Relaxed structures from a DFT study of interstitial H near the interface of amorphous HfO2 on amorphous In2O3

They can include metastable forms and reference structures, such as a clean host or a free molecule. Learned potentials proposed many of the starting structures, and made any amorphous part.

A periodic cell (HHf40In52O158, charge -1), relaxed in r2SCAN:
251
Lattice="11 0 0 0 11 0 0 0 26.2338" pbc="T T T"
O 10.884 4.402 0.038
O 10.895 9.405 0.032
Hf 7.592 8.242 0.184
O 5.828 9.498 0.235
Hf 5.386 5.567 0.258
O 9.451 7.083 0.289
O 1.021 0.787 0.532
O 3.705 6.534 0.518
In 9.8 0.159 0.608
O 7.71 0.78 0.688
In 1.691 5.663 0.807
O 2.623 3.648 0.918
O 2.737 9.663 1.12
In 5.706 0.379 1.378
In 0.684 2.81 1.375
In 4.279 8.324 1.484
O 3.736 1.273 1.563
O 6.327 7.256 1.573
O 8.615 9.296 1.623
O 9.832 1.912 1.859
In 7.904 2.895 2.043
O 5.437 4.701 2.042
In 10.68 8.355 1.966
O 1.412 7.225 2.253
In 2.101 0.13 2.472
O 6.053 2.083 2.561
O 0.751 4.62 2.566
In 4.134 3.104 2.656
O 8.288 4.881 2.692
O 0.163 10.187 3.109
O 5.632 10.203 3.2
O 1.3 1.909 3.267
In 6.538 5.945 3.365
In 7.499 9.205 3.371
O 4.183 7.591 3.457
In 10.116 5.378 3.659
O 9.826 7.503 3.704
In 10.179 1.372 3.901
In 2.371 6.545 3.965
O 8.154 2.071 4.058
O 3.343 4.548 4.13
O 7.05 7.595 4.51
O 2.674 10.558 4.508
In 6.298 0.996 4.557
O 4.31 2.054 4.596
In 1.446 3.6 4.552
O 10.316 3.387 4.675
In 4.282 9.119 4.904
O 7.938 10.513 4.905
In 0.8 9.651 5.131
O 0.875 5.59 5.198
O 6.381 4.989 5.305
O 2.233 8.062 5.486
In 8.284 3.545 5.607
In 8.922 7.565 5.646
O 10.682 0.508 5.71
O 9.092 5.507 5.678
In 4.731 3.768 5.773
In 3.176 0.933 6.122
O 6.645 2.401 6.233
O 5.096 10.761 6.159
O 1.793 2.632 6.383
O 10.353 8.914 6.509
O 4.681 7.992 6.698
In 8.968 10.565 6.697
In 10.727 5.041 6.963
In 6.098 6.351 7.051
O 4.216 5.282 7.204
In 2.806 6.953 7.234
O 7.582 7.957 7.192
O 4.174 2.399 7.442
O 9.641 3.166 7.414
In 0.314 1.644 7.519
O 1.866 10.938 7.604
In 5.962 1.413 7.901
O 1.6 5.192 7.983
In 5.758 9.372 7.956
O 7.394 10.814 8.119
O 10.088 6.527 8.299
O 10.114 0.161 8.42
In 2.932 3.697 8.494
O 7.314 5.173 8.562
In 0.358 9.349 8.62
O 1.734 7.809 8.765
O 4.691 10.992 9.038
In 8.261 7.204 9.097
O 5.978 7.652 9.147
O 1.513 2.236 9.337
In 8.712 3.52 9.34
In 2.65 0.406 9.614
O 6.609 2.419 9.631
In 0.698 6.099 9.691
O 9.553 8.895 9.716
O 10.493 4.382 9.943
In 8.613 10.842 10.017
O 4.034 4.283 10.124
In 6.042 4.528 10.137
O 1.311 10.082 10.51
O 9.348 1.836 10.651
In 5.576 0.858 10.898
O 6.659 10.028 10.889
In 0.376 2.906 11.085
O 7.933 7.328 11.209
In 5.691 8.016 11.192
O 7.854 4.287 11.291
O 3.593 7.441 11.258
O 3.594 1.175 11.366
O 1.683 4.743 11.535
O 0.472 7.167 11.455
O 5.75 5.898 11.739
In 9.704 8.284 11.823
In 2.016 8.622 11.823
In 3.672 5.421 11.948
O 9.039 10.298 12.085
In 8.297 2.609 12.431
O 6.746 1.215 12.534
O 0.972 1.609 12.741
In 7.689 5.871 12.736
O 10.253 3.693 12.88
In 0.241 5.525 12.936
In 3.051 2.256 13.079
O 4.488 3.703 13.111
O 5.849 8.667 13.23
In 7.202 10.263 13.219
In 10.557 0.027 13.254
O 0.213 9.056 13.317
O 9.525 6.794 13.418
O 3.125 9.047 13.555
O 9.297 1.567 14.015
O 7.238 3.502 14.184
O 1.643 3.903 14.227
O 3.998 6.075 14.168
O 3.669 0.996 14.617
Hf 0.143 2.652 14.607
O 6.737 6.028 14.576
Hf 4.538 8.079 14.722
O 8.724 9.227 14.72
Hf 5.426 4.321 14.794
O 0.802 6.415 14.751
In 2.258 10.405 14.827
O 0.522 0.531 15.129
Hf 10.461 8.025 15.12
O 6.922 0.34 15.157
Hf 2.454 5.492 15.52
Hf 7.965 2.198 15.607
O 9.715 3.641 15.654
O 1.225 8.803 15.744
O 3.626 3.842 15.93
O 6.159 8.398 15.895
O 3.876 9.737 16.091
Hf 4.953 0.601 16.193
O 5.929 2.589 16.255
O 9.271 6.535 16.281
O 3.367 7.157 16.348
Hf 7.178 6.828 16.436
Hf 8.108 10.063 16.49
O 9.16 0.825 16.592
O 0.918 2.424 16.607
O 5.732 5.349 16.704
O 10.091 9.403 16.923
Hf 9.427 4.737 17.287
Hf 0.118 0.716 17.378
O 1.77 5.04 17.372
Hf 2.307 8.492 17.401
O 8.072 3.223 17.469
O 6.274 10.691 17.484
O 3.699 1.147 17.631
Hf 2.602 3.097 17.634
O 7.87 8.348 17.774
O 1.569 10.385 17.879
Hf 6.272 3.972 17.988
O 7.676 5.604 18.247
O 0.686 7.466 18.157
O 4.438 3.413 18.543
O 10.643 4.419 18.777
Hf 9.941 8.59 18.808
O 8.502 10.349 18.833
O 1.538 1.632 18.945
O 10.122 1.497 19.033
Hf 6.596 9.632 19.122
O 3.206 8.989 19.236
Hf 2.96 0.108 19.367
Hf 1.242 5.792 19.366
O 5.863 7.795 19.428
O 2.17 3.857 19.622
O 3.18 6.242 19.591
O 9.119 7.126 19.901
O 5 10.688 19.897
Hf 0.28 2.877 20.105
O 6.175 4.433 20.079
Hf 7.187 6.362 20.212
O 10.536 9.832 20.262
Hf 8.984 0.547 20.427
Hf 4.145 3.602 20.51
O 7.25 1.738 20.584
Hf 4.053 7.616 20.569
O 0.578 7.366 20.694
O 3.704 1.644 20.789
O 7.203 10.18 21.067
O 0.317 4.866 21.162
O 1.978 10.663 21.204
O 9.63 2.441 21.334
O 8.455 5.099 21.316
Hf 5.668 0.717 21.532
O 5.524 6.592 21.584
Hf 7.505 3.424 21.827
Hf 0.893 9.03 21.768
O 1.161 2.394 21.923
O 3.283 4.685 21.94
Hf 9.939 6.482 21.852
O 7.831 7.585 21.967
O 5.436 2.794 22.131
O 2.835 7.961 22.142
O 9.355 0.057 22.366
O 10.053 8.478 22.66
O 4.293 10.839 22.708
Hf 2.515 1.006 22.782
Hf 8.083 9.512 22.889
Hf 1.385 4.399 22.951
O 6.533 4.695 23.239
O 0.612 6.371 23.24
Hf 10.271 1.73 23.284
Hf 6.616 6.711 23.393
O 6.802 0.239 23.502
O 8.265 2.672 23.48
Hf 4.493 4.349 23.599
O 0.851 0.485 23.767
O 3.071 2.756 23.756
O 6.243 8.724 23.771
O 9.122 6.273 23.883
O 1.181 8.916 23.894
O 10.975 3.494 24.006
Hf 2.663 7.228 24.134
O 4.706 6.359 24.165
O 2.582 5.163 24.403
Hf 5.047 10.264 24.532
Hf 10.487 7.806 24.705
O 3.159 0.395 24.844
O 8.637 9 24.823
O 9.394 1.048 25.001
O 3.538 8.883 24.96
Hf 7.462 1.718 25.089
H 0.036 4.007 25.331
O 5.489 1.111 25.534
O 4.948 3.867 25.521
O 7.011 6.416 25.5
Hf 1.782 10.093 25.549
In 8.921 5.15 25.69
O 1.221 7.17 25.658
In 3.544 2.225 25.843
O 7.778 3.5 26.182

A periodic cell (HHf40In52O158, charge -1), relaxed in r2SCAN:
251
Lattice="11 0 0 0 11 0 0 0 26.2338" pbc="T T T"
O 10.976 4.378 0.044
O 10.879 9.429 0.005
Hf 7.723 8.092 0.237
O 5.809 9.447 0.228
Hf 5.484 5.511 0.319
O 9.512 7.128 0.293
O 1.032 0.783 0.542
O 3.793 6.475 0.541
In 9.797 0.171 0.602
O 7.707 0.754 0.642
In 1.743 5.672 0.817
O 2.663 3.634 0.942
O 2.743 9.628 1.115
In 5.725 0.322 1.38
In 0.721 2.798 1.418
In 4.326 8.302 1.456
O 3.754 1.24 1.574
O 6.423 7.191 1.614
O 8.648 9.341 1.648
O 9.837 1.922 1.851
In 10.692 8.353 1.96
In 7.915 2.922 2.054
O 5.52 4.644 2.095
O 1.428 7.221 2.259
In 2.123 0.103 2.478
O 6.086 2.035 2.544
O 0.787 4.618 2.586
In 4.168 3.068 2.672
O 8.278 4.813 2.905
O 0.196 10.172 3.118
O 5.663 10.177 3.217
O 1.325 1.889 3.288
In 6.545 5.949 3.434
O 4.218 7.572 3.437
In 7.545 9.19 3.383
In 10.156 5.388 3.68
O 9.815 7.507 3.703
In 10.198 1.363 3.903
In 2.401 6.532 3.964
O 8.179 2.038 4.054
O 3.373 4.535 4.137
O 2.711 10.542 4.51
In 6.329 0.978 4.559
O 4.344 2.042 4.603
In 1.471 3.593 4.568
O 7.048 7.616 4.555
O 10.345 3.375 4.684
In 4.326 9.102 4.892
O 7.96 10.496 4.925
In 0.83 9.643 5.139
O 0.9 5.586 5.211
O 6.388 5.001 5.361
O 2.259 8.05 5.478
In 8.298 3.56 5.56
O 10.707 0.498 5.711
O 9.12 5.511 5.703
In 8.932 7.564 5.669
In 4.75 3.76 5.788
In 3.203 0.917 6.126
O 6.673 2.402 6.223
O 5.124 10.753 6.165
O 1.824 2.624 6.394
O 10.376 8.908 6.516
O 4.691 7.986 6.7
In 8.992 10.564 6.704
In 10.737 5.031 6.984
In 6.098 6.353 7.091
O 4.215 5.272 7.222
In 2.811 6.947 7.233
O 7.597 7.959 7.219
O 4.197 2.391 7.447
O 9.652 3.156 7.41
In 0.327 1.642 7.514
O 1.882 10.928 7.598
In 5.989 1.409 7.89
O 1.609 5.186 7.994
In 5.774 9.368 7.955
O 7.413 10.812 8.126
O 10.107 6.536 8.311
O 10.133 0.157 8.425
In 2.945 3.69 8.491
O 7.323 5.176 8.58
In 0.364 9.335 8.621
O 1.752 7.805 8.774
O 4.703 10.989 9.031
In 8.276 7.197 9.111
O 5.971 7.643 9.15
O 1.522 2.231 9.337
In 8.713 3.513 9.327
In 2.657 0.398 9.603
O 6.622 2.418 9.626
In 0.712 6.095 9.703
O 9.559 8.896 9.726
O 10.492 4.38 9.931
In 8.623 10.842 10.015
O 4.038 4.269 10.133
In 6.045 4.523 10.146
O 1.312 10.084 10.507
O 9.352 1.836 10.652
In 5.579 0.853 10.883
O 6.659 10.022 10.894
In 0.372 2.907 11.075
O 7.929 7.33 11.218
In 5.69 8.013 11.194
O 7.858 4.293 11.29
O 3.592 7.441 11.265
O 3.597 1.162 11.359
O 1.677 4.75 11.529
O 0.469 7.171 11.462
O 5.747 5.895 11.749
In 9.699 8.289 11.828
In 2.014 8.626 11.817
In 3.667 5.422 11.943
O 9.03 10.306 12.086
In 8.29 2.611 12.421
O 6.735 1.222 12.528
O 0.97 1.62 12.741
In 7.688 5.868 12.743
O 10.246 3.701 12.873
In 0.238 5.53 12.94
In 3.049 2.252 13.056
O 4.469 3.711 13.116
In 10.547 0.042 13.249
O 5.837 8.673 13.232
In 7.188 10.269 13.211
O 0.199 9.07 13.317
O 9.519 6.8 13.424
O 3.112 9.06 13.552
O 9.284 1.58 14.011
O 7.222 3.52 14.174
O 1.621 3.932 14.229
O 3.991 6.084 14.171
O 3.653 1.011 14.612
Hf 0.131 2.669 14.601
O 6.729 6.043 14.582
Hf 4.523 8.091 14.717
O 8.705 9.237 14.719
Hf 5.41 4.34 14.792
O 0.792 6.438 14.753
In 2.24 10.423 14.812
O 0.506 0.55 15.127
Hf 10.445 8.039 15.117
O 6.901 0.356 15.151
Hf 2.44 5.508 15.517
Hf 7.945 2.215 15.594
O 9.698 3.657 15.647
O 1.205 8.83 15.734
O 3.607 3.856 15.933
O 6.135 8.415 15.899
O 3.852 9.757 16.088
Hf 4.933 0.618 16.187
O 5.909 2.607 16.249
O 9.252 6.551 16.283
O 3.348 7.174 16.344
Hf 7.157 6.846 16.439
Hf 8.091 10.083 16.482
O 9.14 0.846 16.583
O 0.9 2.441 16.606
O 5.708 5.365 16.704
O 10.078 9.435 16.92
Hf 9.405 4.751 17.278
Hf 0.093 0.733 17.37
O 1.75 5.055 17.368
Hf 2.289 8.518 17.383
O 8.05 3.238 17.459
O 6.252 10.712 17.48
O 3.677 1.164 17.63
Hf 2.583 3.113 17.629
O 7.865 8.372 17.762
O 1.539 10.406 17.883
Hf 6.252 3.985 17.981
O 0.666 7.486 18.137
O 7.652 5.617 18.246
O 4.419 3.428 18.546
O 10.621 4.433 18.77
Hf 9.929 8.614 18.8
O 8.481 10.377 18.816
O 10.094 1.526 19.027
O 1.512 1.652 18.951
Hf 6.579 9.651 19.11
O 3.191 9.022 19.209
Hf 1.224 5.814 19.344
Hf 2.936 0.13 19.361
O 5.846 7.813 19.387
O 2.149 3.874 19.619
O 3.154 6.269 19.575
O 9.079 7.164 19.891
O 4.981 10.7 19.905
Hf 0.254 2.899 20.097
O 6.162 4.429 20.086
Hf 7.153 6.377 20.21
O 10.5 9.865 20.265
Hf 8.963 0.558 20.415
Hf 4.124 3.617 20.51
Hf 4.029 7.653 20.538
O 7.228 1.759 20.591
O 0.536 7.401 20.663
O 3.68 1.664 20.794
O 0.302 4.893 21.142
O 7.199 10.196 21.053
O 1.953 10.688 21.203
O 9.597 2.45 21.339
O 8.453 5.096 21.275
Hf 5.654 0.727 21.536
O 5.487 6.616 21.525
Hf 7.474 3.452 21.81
Hf 9.915 6.514 21.808
Hf 0.87 9.052 21.769
O 1.12 2.422 21.947
O 3.241 4.691 21.939
O 7.81 7.561 21.973
O 5.411 2.808 22.144
O 2.794 8.001 22.097
O 9.331 0.082 22.37
O 10.024 8.482 22.654
O 4.281 10.872 22.718
Hf 2.513 1.018 22.786
Hf 1.362 4.42 22.922
Hf 8.066 9.506 22.875
O 6.494 4.751 23.192
O 0.627 6.395 23.21
Hf 10.275 1.709 23.25
Hf 6.508 6.772 23.387
O 6.817 0.293 23.491
O 8.266 2.842 23.559
Hf 4.458 4.359 23.607
O 6.161 8.801 23.614
O 0.835 0.509 23.754
O 3.036 2.764 23.772
O 9.155 6.241 23.848
O 10.802 3.606 23.929
O 1.152 8.928 23.885
O 4.597 6.393 24.03
Hf 2.618 7.23 24.081
O 2.527 5.152 24.417
Hf 5.015 10.238 24.547
Hf 10.47 7.775 24.732
O 3.131 0.39 24.843
O 8.563 8.938 24.793
O 3.514 8.87 24.934
O 9.398 1.087 24.983
In 9.089 4.568 25.03
Hf 7.427 1.665 25.079
H 0.325 4.035 25.424
O 6.917 6.475 25.428
O 5.465 1.09 25.542
O 4.959 3.873 25.509
Hf 1.776 10.069 25.567
O 1.24 7.184 25.662
In 3.553 2.208 25.859
O 7.765 3.485 26.173

A periodic cell (HHf40In52O158, charge +1), relaxed in r2SCAN:
251
Lattice="11 0 0 0 11 0 0 0 26.2338" pbc="T T T"
O 10.896 9.444 0.037
O 0.001 4.38 0.065
Hf 7.735 8.106 0.235
Hf 5.504 5.494 0.323
O 9.525 7.15 0.325
O 5.822 9.459 0.268
In 9.805 0.178 0.6
O 1.056 0.787 0.567
O 3.815 6.459 0.583
O 7.716 0.813 0.691
In 1.756 5.673 0.797
O 2.69 3.638 0.973
O 2.758 9.623 1.144
In 5.73 0.331 1.397
In 0.747 2.799 1.423
In 4.341 8.298 1.448
O 3.768 1.243 1.595
O 6.463 7.207 1.664
O 8.653 9.368 1.667
O 9.876 1.916 1.867
In 10.69 8.354 1.96
In 7.932 2.862 2.051
O 5.539 4.64 2.113
O 1.41 7.203 2.268
In 2.135 0.102 2.483
O 6.089 2.03 2.6
O 0.806 4.611 2.61
In 4.176 3.073 2.677
O 8.27 4.704 3.062
O 0.22 10.158 3.156
O 1.356 1.888 3.31
O 5.671 10.18 3.25
In 6.56 5.935 3.444
O 4.208 7.594 3.446
In 7.533 9.149 3.371
In 10.181 5.385 3.693
O 9.79 7.49 3.698
In 10.248 1.353 3.904
In 2.404 6.534 3.955
O 8.219 1.948 4.06
O 3.385 4.549 4.149
O 2.723 10.544 4.534
In 6.342 0.954 4.566
O 4.331 2.056 4.617
In 1.486 3.6 4.577
O 7.043 7.598 4.579
O 10.364 3.365 4.699
In 4.34 9.112 4.899
O 7.941 10.413 4.958
O 0.914 5.589 5.23
In 0.855 9.643 5.163
O 6.387 5.017 5.385
In 8.299 3.569 5.473
O 2.269 8.043 5.482
O 10.721 0.487 5.719
O 9.138 5.508 5.724
In 8.932 7.557 5.669
In 4.76 3.77 5.786
In 3.208 0.933 6.126
O 6.685 2.413 6.193
O 5.134 10.776 6.166
O 1.821 2.631 6.41
O 10.387 8.895 6.508
O 4.699 8.014 6.711
In 9.007 10.557 6.695
In 10.735 5.01 7.007
In 6.099 6.369 7.104
O 4.218 5.293 7.207
In 2.817 6.942 7.228
O 7.617 7.95 7.235
O 4.208 2.412 7.439
O 9.646 3.131 7.395
In 0.325 1.634 7.517
O 1.894 10.928 7.576
In 5.995 1.413 7.857
O 1.619 5.182 7.987
In 5.797 9.372 7.983
O 7.422 10.824 8.094
O 10.126 6.534 8.323
O 10.142 0.134 8.416
In 2.937 3.679 8.493
O 7.319 5.17 8.573
In 0.354 9.304 8.633
O 1.754 7.793 8.754
O 4.704 0 8.994
In 8.292 7.173 9.119
O 5.96 7.623 9.136
O 1.527 2.212 9.327
In 8.707 3.496 9.312
In 2.66 0.383 9.59
O 6.624 2.411 9.595
In 0.735 6.071 9.717
O 9.555 8.889 9.721
O 10.516 4.336 9.859
In 8.623 10.832 10.013
O 4.038 4.274 10.115
In 6.045 4.513 10.147
O 1.335 10.055 10.475
O 9.341 1.824 10.624
O 6.667 10.009 10.794
In 5.587 0.83 10.862
In 0.365 2.9 11.072
O 7.931 7.312 11.207
In 5.696 7.998 11.187
O 3.609 1.159 11.325
O 7.865 4.281 11.261
O 3.587 7.439 11.253
O 0.46 7.171 11.449
O 1.668 4.764 11.49
O 5.75 5.885 11.739
In 9.693 8.284 11.838
In 2.007 8.618 11.839
In 3.665 5.423 11.947
O 9.028 10.302 12.075
In 8.291 2.606 12.412
O 6.75 1.195 12.491
O 0.973 1.616 12.724
In 7.691 5.848 12.746
O 10.244 3.702 12.838
In 0.244 5.529 12.949
In 3.054 2.236 13.043
O 4.458 3.709 13.096
O 5.842 8.695 13.195
In 7.205 10.27 13.24
In 10.522 0.022 13.294
O 0.215 9.067 13.297
O 9.516 6.794 13.418
O 3.125 9.073 13.545
O 9.289 1.59 14
O 7.219 3.517 14.145
O 1.608 3.957 14.204
O 3.991 6.092 14.156
O 3.665 1.014 14.6
Hf 0.136 2.676 14.596
O 6.725 6.043 14.573
O 0.797 6.455 14.747
Hf 4.533 8.104 14.715
O 8.743 9.287 14.693
Hf 5.406 4.341 14.787
In 2.254 10.431 14.821
O 6.91 0.37 15.145
O 0.518 0.563 15.121
Hf 10.453 8.046 15.13
Hf 2.445 5.521 15.518
Hf 7.952 2.228 15.594
O 9.7 3.67 15.63
O 1.21 8.842 15.732
O 3.603 3.864 15.918
O 6.174 8.437 15.854
O 3.871 9.763 16.081
Hf 4.94 0.628 16.191
O 5.916 2.622 16.238
O 9.25 6.56 16.273
O 3.358 7.193 16.33
Hf 7.161 6.852 16.438
Hf 8.096 10.091 16.486
O 9.149 0.855 16.578
O 0.903 2.458 16.596
O 5.712 5.371 16.696
O 10.071 9.417 16.915
Hf 9.411 4.759 17.277
Hf 0.101 0.757 17.379
O 1.76 5.07 17.369
Hf 2.292 8.527 17.389
O 8.057 3.249 17.452
O 6.261 10.723 17.477
O 3.679 1.176 17.626
Hf 2.587 3.126 17.633
O 7.852 8.379 17.763
O 1.542 10.417 17.877
Hf 6.258 3.997 17.982
O 0.673 7.496 18.14
O 7.657 5.626 18.244
O 4.421 3.446 18.544
O 10.625 4.443 18.772
Hf 9.932 8.623 18.808
O 8.489 10.382 18.819
O 1.512 1.667 18.945
O 10.096 1.538 19.035
Hf 6.582 9.662 19.116
O 3.192 9.031 19.213
Hf 2.938 0.141 19.364
Hf 1.228 5.824 19.351
O 5.849 7.826 19.402
O 2.15 3.884 19.626
O 3.16 6.272 19.587
O 9.082 7.173 19.898
O 4.983 10.717 19.902
Hf 0.254 2.912 20.106
O 6.168 4.441 20.089
Hf 7.157 6.387 20.213
O 10.505 9.874 20.272
Hf 8.966 0.567 20.422
Hf 4.123 3.637 20.511
Hf 4.033 7.662 20.544
O 7.232 1.769 20.602
O 0.539 7.41 20.671
O 3.684 1.678 20.797
O 7.2 10.209 21.064
O 0.303 4.902 21.155
O 1.959 10.701 21.209
O 8.45 5.111 21.293
O 9.599 2.461 21.352
Hf 5.65 0.744 21.531
O 5.491 6.621 21.539
Hf 7.475 3.464 21.817
Hf 9.918 6.526 21.815
Hf 0.873 9.064 21.773
O 1.12 2.431 21.962
O 3.24 4.698 21.957
O 7.814 7.575 21.985
O 5.412 2.826 22.15
O 2.8 8.012 22.107
O 9.336 0.091 22.38
O 10.031 8.492 22.668
O 4.292 10.884 22.732
Hf 2.515 1.026 22.794
Hf 1.363 4.431 22.935
Hf 8.073 9.515 22.884
O 6.502 4.754 23.222
O 0.629 6.405 23.228
Hf 10.283 1.715 23.256
Hf 6.511 6.777 23.391
O 6.825 0.303 23.517
O 8.269 2.856 23.577
Hf 4.461 4.363 23.615
O 6.181 8.805 23.652
O 0.842 0.519 23.773
O 3.042 2.768 23.792
O 9.159 6.257 23.872
O 1.16 8.939 23.897
O 10.806 3.612 23.95
O 4.601 6.395 24.05
Hf 2.628 7.238 24.081
O 2.525 5.16 24.442
Hf 5.026 10.251 24.552
Hf 10.482 7.783 24.737
O 8.591 8.963 24.814
O 3.141 0.39 24.862
O 9.396 1.097 24.998
In 9.091 4.56 25.017
O 3.53 8.869 24.959
Hf 7.431 1.676 25.083
H 0.329 4.037 25.435
O 4.965 3.868 25.524
O 6.914 6.498 25.452
O 5.476 1.092 25.57
Hf 1.794 10.063 25.577
O 1.256 7.21 25.678
In 3.558 2.207 25.866
O 7.772 3.512 26.202

A periodic cell (HHf40In52O158, charge -1), relaxed in r2SCAN:
251
Lattice="11 0 0 0 11 0 0 0 26.2338" pbc="T T T"
O 10.896 9.44 0.011
O 9.546 7.082 0.247
Hf 7.69 8.132 0.194
Hf 5.795 5.281 0.314
O 5.88 9.44 0.276
O 4.055 6.35 0.425
In 9.759 0.117 0.549
O 1.123 0.78 0.549
In 1.998 5.721 0.493
O 7.679 0.894 0.68
O 2.535 3.599 0.924
O 2.902 9.673 1.115
O 9.842 4.059 1.287
In 4.332 8.18 1.333
In 5.708 0.343 1.394
In 0.628 2.848 1.48
O 3.771 1.274 1.623
O 6.602 7.079 1.6
O 8.698 9.32 1.625
In 10.806 8.256 1.892
O 9.906 1.578 1.997
In 8.043 2.838 2.006
O 1.675 7.253 2.017
O 5.462 4.617 2.136
In 2.112 0.123 2.452
O 6.136 2.032 2.601
In 4.19 3.037 2.724
O 1.052 4.776 2.84
O 0.33 9.989 3.098
In 10.028 5.189 3.217
O 1.343 1.918 3.321
O 7.992 4.66 3.274
In 7.561 9.226 3.32
O 5.676 10.181 3.253
O 4.356 7.427 3.368
In 6.274 6.037 3.485
O 9.991 7.265 3.598
In 2.346 6.394 3.777
In 10.246 1.382 4.021
O 8.233 1.986 4.092
O 3.468 4.487 4.192
O 7.163 7.635 4.478
O 2.762 10.535 4.504
In 6.37 0.975 4.557
O 10.365 3.472 4.634
In 1.506 3.618 4.643
O 4.378 2.002 4.654
In 4.322 9.027 4.813
O 7.997 10.463 4.917
In 0.896 9.561 5.083
O 2.329 7.998 5.25
In 8.161 3.724 5.304
O 6.276 5.121 5.439
In 8.982 7.449 5.55
O 1.297 5.577 5.599
O 10.768 0.399 5.728
In 4.75 3.733 5.844
O 9.134 5.462 5.839
In 3.233 0.869 6.119
O 6.673 2.483 6.199
O 5.178 10.727 6.167
O 1.833 2.522 6.393
O 10.416 8.793 6.413
O 4.671 7.938 6.625
In 9.034 10.43 6.681
In 10.752 4.928 7.002
In 2.637 6.694 6.987
In 6.043 6.359 7.181
O 7.658 7.936 7.168
O 4.18 5.201 7.315
O 4.21 2.325 7.485
O 9.777 3.057 7.498
In 0.362 1.56 7.551
O 1.934 10.861 7.596
In 6.044 1.379 7.829
In 5.788 9.34 7.855
O 7.455 10.782 8.079
O 1.563 4.974 8.157
O 10.142 6.453 8.348
O 10.178 0.03 8.395
In 2.988 3.603 8.58
O 7.315 5.149 8.606
O 1.753 7.672 8.582
In 0.418 9.228 8.592
O 4.756 10.944 8.995
In 8.319 7.159 9.066
O 5.985 7.644 9.095
In 8.747 3.49 9.322
O 1.542 2.131 9.383
In 2.71 0.313 9.583
O 6.665 2.369 9.579
In 0.735 6.04 9.728
O 9.601 8.84 9.707
In 8.667 10.791 9.989
O 10.443 4.387 10.087
O 4.079 4.135 10.227
In 6.065 4.464 10.167
O 1.391 9.961 10.436
O 9.364 1.787 10.628
In 5.628 0.802 10.83
O 6.713 9.984 10.844
In 0.375 2.861 11.092
O 7.944 7.287 11.177
In 5.717 7.989 11.157
O 3.646 1.08 11.332
O 7.846 4.243 11.299
O 3.605 7.425 11.258
O 1.707 4.71 11.548
O 0.499 7.144 11.461
O 5.758 5.883 11.729
In 9.711 8.254 11.812
In 2.026 8.594 11.868
In 3.683 5.412 11.966
O 9.059 10.28 12.06
In 8.305 2.577 12.42
O 6.746 1.191 12.491
In 7.692 5.843 12.738
O 0.992 1.592 12.752
O 10.244 3.668 12.886
In 0.243 5.497 12.945
In 3.078 2.211 12.997
O 4.453 3.7 13.136
O 5.843 8.672 13.188
In 7.207 10.255 13.207
O 0.223 9.049 13.293
In 10.497 10.991 13.344
O 9.517 6.784 13.406
O 3.133 9.09 13.559
O 9.279 1.57 14.019
O 7.213 3.511 14.158
O 1.585 3.976 14.249
O 3.998 6.101 14.167
O 3.663 1.03 14.597
Hf 0.138 2.67 14.609
O 6.737 6.04 14.58
O 0.8 6.475 14.727
Hf 4.537 8.114 14.717
O 8.757 9.313 14.672
Hf 5.405 4.345 14.807
In 2.257 10.452 14.832
O 6.902 0.376 15.136
O 0.513 0.562 15.144
Hf 10.458 8.046 15.122
Hf 2.434 5.534 15.524
Hf 7.942 2.235 15.604
O 9.69 3.658 15.646
O 1.208 8.856 15.724
O 6.186 8.451 15.845
O 3.597 3.89 15.939
O 3.877 9.78 16.079
Hf 4.934 0.647 16.191
O 5.904 2.634 16.248
O 9.25 6.56 16.265
O 3.349 7.213 16.333
Hf 7.164 6.862 16.44
Hf 8.091 10.102 16.475
O 9.139 0.865 16.591
O 0.888 2.469 16.612
O 5.707 5.39 16.707
O 10.064 9.425 16.897
Hf 9.408 4.763 17.282
Hf 0.086 0.782 17.409
O 1.715 5.087 17.362
Hf 2.273 8.542 17.39
O 8.042 3.261 17.463
O 6.261 10.75 17.472
O 3.665 1.204 17.617
Hf 2.563 3.16 17.649
O 7.865 8.401 17.748
O 1.529 10.443 17.872
Hf 6.242 4.012 17.998
O 0.656 7.518 18.137
O 7.663 5.64 18.234
O 4.395 3.479 18.551
O 10.597 4.483 18.805
Hf 9.909 8.649 18.8
O 8.485 10.412 18.821
O 1.498 1.703 18.954
O 10.084 1.574 19.054
Hf 6.581 9.706 19.119
O 3.192 9.081 19.178
O 5.856 7.863 19.326
Hf 2.932 0.188 19.362
Hf 1.195 5.855 19.381
O 3.136 6.313 19.53
O 2.119 3.927 19.633
O 9.071 7.21 19.898
O 4.975 10.743 19.903
Hf 0.234 2.951 20.143
O 6.147 4.477 20.072
Hf 7.166 6.418 20.192
O 10.494 9.912 20.245
Hf 8.936 0.62 20.446
Hf 4.091 3.678 20.526
Hf 4.046 7.695 20.465
O 7.198 1.809 20.587
O 0.516 7.418 20.663
O 3.667 1.72 20.764
O 7.194 10.248 21.064
O 0.272 4.923 21.218
O 1.919 10.783 21.185
O 9.563 2.521 21.345
O 8.42 5.157 21.3
Hf 5.62 0.789 21.54
O 5.504 6.671 21.451
Hf 0.856 9.12 21.706
Hf 7.437 3.506 21.826
Hf 9.903 6.54 21.863
O 1.06 2.501 22.004
O 3.173 4.715 21.965
O 7.821 7.605 21.998
O 2.808 8.108 21.985
O 5.361 2.858 22.145
O 9.319 0.148 22.391
O 10.03 8.535 22.642
O 4.249 10.927 22.713
Hf 2.425 1.055 22.831
Hf 8.068 9.564 22.896
Hf 1.3 4.442 23.055
O 6.434 4.784 23.203
O 0.683 6.495 23.23
Hf 10.195 1.843 23.315
Hf 6.474 6.808 23.349
O 6.767 0.35 23.515
O 8.177 2.773 23.495
Hf 4.409 4.408 23.617
O 6.204 8.847 23.648
O 0.756 0.644 23.807
O 2.939 2.825 23.802
O 4.551 6.468 23.844
O 1.196 9.097 23.761
O 9.28 6.265 23.92
Hf 2.66 7.345 23.937
O 10.764 3.682 24.138
O 2.535 5.265 24.465
Hf 5.036 10.321 24.512
Hf 10.526 7.868 24.667
O 3.105 0.385 24.825
O 8.643 9.033 24.812
O 3.6 8.897 24.888
O 9.319 1.214 25.056
Hf 7.354 1.833 25.1
O 6.91 6.568 25.362
O 4.869 3.841 25.498
O 5.426 1.116 25.58
In 9.449 4.873 25.575
O 1.418 7.548 25.593
Hf 1.827 9.996 25.605
In 3.426 2.184 25.881
O 7.529 3.743 26.142
H 0.399 5.148 26.106
